Relaxed surfaces of YPtGe (Pnma)

Miller indices refer to the conventional cell with roughly a = 7.0 Å, b = 4.4 Å, c = 7.6 Å. A slab's termination, or an adsorbate's site, needn't be the most stable one. Unless it was free, the lattice is the bulk crystal's, which may come from another functional.

A (210) slab (16 Ge, 16 Pt and 16 Y atoms), relaxed in r2SCAN:
48
Lattice="7.5843 0 0 0 11.1974 0 0 0 25.3852" pbc="T T F"
Y 2.119 3.075 8.033
Y 1.673 8.674 8.033
Pt 0.835 0.432 8.054
Pt 2.957 6.031 8.054
Ge 0.533 5.574 8.184
Ge 3.259 11.173 8.184
Ge 6.833 2.17 8.847
Ge 4.544 7.769 8.847
Y 5.368 4.811 9.199
Y 6.008 10.409 9.199
Pt 4.415 1.814 9.446
Pt 6.962 7.413 9.446
Pt 0.611 3.798 10.38
Pt 3.181 9.396 10.38
Y 1.568 0.826 10.739
Y 2.224 6.425 10.739
Ge 3.117 3.395 10.944
Ge 0.675 8.994 10.944
Ge 6.906 5.593 11.641
Ge 4.47 11.192 11.641
Y 6.003 2.564 11.958
Y 5.373 8.163 11.958
Pt 4.413 5.139 12.259
Pt 6.963 10.737 12.259
Pt 3.171 1.632 13.126
Pt 0.621 7.231 13.126
Y 1.581 4.206 13.427
Y 2.211 9.805 13.427
Ge 0.678 1.178 13.744
Ge 3.114 6.776 13.744
Ge 4.467 3.375 14.441
Ge 6.909 8.974 14.441
Y 5.36 0.346 14.646
Y 6.016 5.944 14.646
Pt 6.974 2.973 15.005
Pt 4.403 8.572 15.005
Pt 3.17 4.956 15.939
Pt 0.623 10.555 15.939
Y 2.216 1.96 16.187
Y 1.576 7.559 16.187
Ge 0.752 4.6 16.538
Ge 3.041 10.199 16.538
Ge 7.051 1.196 17.201
Ge 4.325 6.795 17.201
Pt 4.628 0.739 17.331
Pt 6.749 6.338 17.331
Y 5.465 3.695 17.352
Y 5.911 9.294 17.352

A (210) slab with CO added as an adsorbate (1 C, 16 Ge, 1 O, 16 Pt and 16 Y atoms), relaxed in r2SCAN with the first 24 atoms held:
50
Lattice="7.5843 0 0 0 11.1974 0 0 0 25.3852" pbc="T T F"
Pt 0.835 0.432 6.804
Y 2.119 3.075 6.783
Pt 2.957 6.031 6.804
Y 1.673 8.674 6.783
Ge 0.533 5.574 6.934
Ge 3.259 11.173 6.934
Ge 6.833 2.17 7.597
Ge 4.544 7.769 7.597
Y 5.368 4.811 7.949
Y 6.008 10.409 7.949
Pt 4.415 1.814 8.196
Pt 6.962 7.413 8.196
Pt 0.611 3.798 9.13
Pt 3.181 9.396 9.13
Y 1.568 0.826 9.489
Y 2.224 6.425 9.489
Ge 3.117 3.395 9.694
Ge 0.675 8.994 9.694
Ge 6.906 5.593 10.391
Ge 4.47 11.192 10.391
Y 6.003 2.564 10.708
Y 5.373 8.163 10.708
Pt 4.413 5.139 11.009
Pt 6.963 10.737 11.009
Pt 3.158 1.638 11.866
Pt 0.626 7.236 11.879
Y 1.574 4.213 12.171
Y 2.212 9.795 12.172
Ge 0.666 1.174 12.499
Ge 3.117 6.78 12.5
Ge 4.462 3.384 13.178
Ge 6.916 8.957 13.228
Y 5.341 0.326 13.378
Y 6.034 5.946 13.388
Pt 6.946 2.973 13.713
Pt 4.412 8.544 13.815
Pt 3.136 4.92 14.688
Pt 0.607 10.607 14.654
Y 2.206 1.99 14.932
Y 1.648 7.574 15.006
Ge 0.677 4.631 15.219
Ge 3.028 10.244 15.237
Ge 7.035 1.249 15.913
Ge 4.436 6.714 15.875
Pt 4.62 0.766 16.055
Y 5.45 3.749 16.11
Y 5.935 9.379 16.191
Pt 6.888 6.374 16.341
C 7.288 7.658 17.646
O 7.117 8.684 18.242

A (210) slab with CO added as an adsorbate (1 C, 16 Ge, 1 O, 16 Pt and 16 Y atoms), relaxed in r2SCAN with the first 24 atoms held:
50
Lattice="7.5843 0 0 0 11.1974 0 0 0 25.3852" pbc="T T F"
Pt 0.835 0.432 6.804
Y 2.119 3.075 6.783
Pt 2.957 6.031 6.804
Y 1.673 8.674 6.783
Ge 0.533 5.574 6.934
Ge 3.259 11.173 6.934
Ge 6.833 2.17 7.597
Ge 4.544 7.769 7.597
Y 5.368 4.811 7.949
Y 6.008 10.409 7.949
Pt 4.415 1.814 8.196
Pt 6.962 7.413 8.196
Pt 0.611 3.798 9.13
Pt 3.181 9.396 9.13
Y 1.568 0.826 9.489
Y 2.224 6.425 9.489
Ge 3.117 3.395 9.694
Ge 0.675 8.994 9.694
Ge 6.906 5.593 10.391
Ge 4.47 11.192 10.391
Y 6.003 2.564 10.708
Y 5.373 8.163 10.708
Pt 4.413 5.139 11.009
Pt 6.963 10.737 11.009
Pt 3.159 1.636 11.864
Pt 0.624 7.234 11.874
Y 1.572 4.214 12.18
Y 2.219 9.801 12.171
Ge 0.668 1.176 12.511
Ge 3.116 6.779 12.485
Ge 4.456 3.378 13.184
Ge 6.926 8.961 13.208
Y 5.339 0.327 13.384
Y 6.016 5.948 13.382
Pt 6.946 2.978 13.73
Pt 4.404 8.558 13.793
Pt 3.135 4.915 14.691
Pt 0.609 10.598 14.661
Y 2.2 1.997 14.957
Y 1.662 7.566 14.978
Ge 0.667 4.65 15.235
Ge 3.023 10.239 15.261
Ge 7.032 1.228 15.934
Ge 4.439 6.7 15.898
Pt 4.629 0.748 16.064
Y 5.466 3.761 16.105
Y 5.918 9.297 16.109
Pt 6.891 6.472 16.408
C 0.252 7.183 17.867
O 0.767 7.527 18.845
